Relaxed structures from a DFT study of a vacancy of O next to a vacancy of O in Al2O3 (R-3c)

They can include metastable forms and reference structures, such as a clean host or a free molecule. Learned potentials proposed many of the starting structures, and made any amorphous part.

A periodic cell (Al76O112), relaxed in r2SCAN:
188
Lattice="4.7594 10.9914 -4.332 7.1392 -9.6175 -4.332 -11.8986 -1.3739 -4.332" pbc="T T T"
O -0.731 -1.486 -11.913
O 1.651 0.111 -11.912
O -0.922 1.372 -11.914
Al -0.001 -0.001 -11.073
Al -0.003 -2.749 -10.588
Al -2.384 1.372 -10.59
Al 2.379 1.374 -10.587
O -1.646 -5.378 -9.743
O -3.838 -4.123 -9.749
O 0.922 -4.121 -9.746
O -1.653 -2.857 -9.747
O 3.111 -2.86 -9.746
O -4.038 -1.26 -9.745
O 0.727 -1.264 -9.748
O 5.488 -1.265 -9.745
O -1.461 -0.001 -9.748
O 3.3 -0.001 -9.746
O -4.035 1.263 -9.747
O 0.729 1.262 -9.746
O 5.486 1.262 -9.743
O -1.653 2.859 -9.75
O 3.109 2.859 -9.746
O -3.839 4.123 -9.747
O 0.921 4.12 -9.746
O -1.651 5.384 -9.748
Al -4.76 -5.494 -8.906
Al 0.004 -5.494 -8.902
Al -2.385 -1.373 -8.907
Al 2.378 -1.377 -8.906
Al 7.138 -1.381 -8.903
Al -4.761 2.748 -8.905
Al -0.004 2.746 -8.909
Al 4.761 2.75 -8.898
Al -2.38 6.87 -8.905
Al -4.762 -8.246 -8.429
Al -2.379 -4.119 -8.421
Al 2.384 -4.123 -8.421
Al -4.765 0 -8.421
Al -0.005 -0.003 -8.425
Al 4.759 -0.002 -8.421
Al 9.515 0 -8.421
Al -2.381 4.121 -8.424
Al 2.377 4.12 -8.422
Al -4.76 8.243 -8.422
O -0.922 -9.616 -7.581
O -3.11 -8.355 -7.581
O -5.487 -6.758 -7.584
O -0.73 -6.759 -7.581
O -3.301 -5.495 -7.581
O 1.46 -5.496 -7.579
O -5.489 -4.231 -7.582
O -0.728 -4.232 -7.579
O 4.037 -4.236 -7.582
O -3.112 -2.636 -7.581
O 1.652 -2.639 -7.58
O 6.416 -2.643 -7.582
O -5.688 -1.37 -7.577
O -0.923 -1.375 -7.581
O 3.837 -1.373 -7.578
O 8.596 -1.378 -7.581
O -3.111 -0.111 -7.581
O 1.645 -0.118 -7.584
O 6.406 -0.112 -7.578
O -5.488 1.486 -7.578
O -0.731 1.486 -7.585
O 4.017 1.487 -7.578
O 8.784 1.485 -7.58
O -3.302 2.748 -7.581
O 1.466 2.746 -7.57
O 6.206 2.751 -7.58
O -5.49 4.011 -7.579
O -0.727 4.009 -7.584
O 4.025 4.016 -7.581
O 8.789 4.011 -7.581
O -7.871 5.606 -7.581
O -3.109 5.607 -7.581
O 1.65 5.605 -7.581
O -5.682 6.87 -7.58
O -0.921 6.869 -7.58
O -3.109 8.132 -7.58
Al -7.139 -6.869 -6.742
Al -2.38 -6.871 -6.74
Al 2.383 -6.868 -6.737
Al 4.763 -2.751 -6.741
Al 9.516 -2.752 -6.742
Al -4.763 -2.746 -6.74
Al 0.001 -2.748 -6.739
Al -7.137 1.37 -6.735
Al -2.381 1.373 -6.74
Al 2.368 1.354 -6.736
Al 7.126 1.383 -6.74
Al -4.76 5.496 -6.739
Al 0 5.495 -6.74
Al 4.762 5.497 -6.738
Al -2.381 9.617 -6.739
Al 2.379 -9.619 -6.253
Al -4.759 -5.495 -6.256
Al 0 -5.496 -6.254
Al 4.772 -5.505 -6.255
Al -7.141 -1.374 -6.255
Al -2.38 -1.374 -6.256
Al 2.381 -1.37 -6.253
Al 7.134 -1.372 -6.254
Al -4.759 2.748 -6.255
Al -9.508 2.768 -6.259
Al -0.003 2.751 -6.26
Al -2.378 6.867 -6.255
Al 2.381 6.863 -6.253
Al 7.14 6.873 -6.256
Al 4.706 2.75 -6.231
O 3.109 -8.133 -5.414
O 0.921 -6.868 -5.413
O 5.691 -6.873 -5.415
O -1.652 -5.607 -5.415
O 3.113 -5.608 -5.415
O 7.881 -5.61 -5.417
O -8.79 -4.008 -5.415
O -4.031 -4.011 -5.415
O 0.73 -4.011 -5.414
O 5.491 -4.011 -5.417
O -6.219 -2.748 -5.415
O -1.458 -2.748 -5.415
O 3.301 -2.745 -5.415
O -8.79 -1.484 -5.415
O -4.032 -1.485 -5.414
O 0.731 -1.485 -5.414
O 5.482 -1.479 -5.413
O -6.413 0.112 -5.411
O -1.65 0.11 -5.416
O 3.097 0.146 -5.418
O -8.607 1.375 -5.425
O -3.838 1.373 -5.414
O 0.915 1.377 -5.429
O 5.668 1.38 -5.411
O -6.41 2.636 -5.41
O -1.652 2.636 -5.418
O -4.029 4.233 -5.414
O 0.737 4.221 -5.414
O 5.485 4.235 -5.411
O -1.452 5.491 -5.418
O 3.307 5.488 -5.415
O 0.734 6.751 -5.411
O 5.489 6.761 -5.414
O 3.107 8.352 -5.414
O 0.919 9.614 -5.413
Al 4.761 -8.242 -4.576
Al -2.38 -4.122 -4.573
Al 2.383 -4.122 -4.575
Al -9.518 0.001 -4.573
Al -4.759 0 -4.571
Al 0.002 -0.002 -4.573
Al 4.735 0.015 -4.572
Al 2.433 4.029 -4.63
Al -2.375 4.122 -4.574
Al 4.758 8.245 -4.574
Al 2.377 -6.872 -4.087
Al -4.76 -2.748 -4.09
Al 0 -2.75 -4.089
Al 4.759 -2.741 -4.092
Al -7.136 1.376 -4.086
Al -2.379 1.374 -4.09
Al 0.023 5.48 -4.091
Al 4.756 5.498 -4.09
Al 2.326 1.466 -4.034
O 4.024 -1.256 -3.252
O -0.727 1.26 -3.252
O -0.91 4.115 -3.253
O 1.652 -5.383 -3.248
O -0.922 -4.123 -3.248
O 3.839 -4.119 -3.25
O -3.11 -2.862 -3.248
O 1.651 -2.857 -3.249
O -5.489 -1.263 -3.247
O -0.73 -1.265 -3.249
O -3.301 -0.001 -3.248
O 1.451 0.007 -3.248
O -5.487 1.263 -3.246
O 4.022 1.274 -3.249
O -3.105 2.858 -3.248
O 3.844 4.118 -3.234
O 1.661 5.35 -3.246
Al -2.381 -1.378 -2.407
Al 2.377 -1.368 -2.41
Al 0.053 2.745 -2.432
Al -0.004 -0.001 -1.925
O 0.921 -1.373 -1.083
O -1.653 -0.113 -1.083
O 0.734 1.48 -1.082
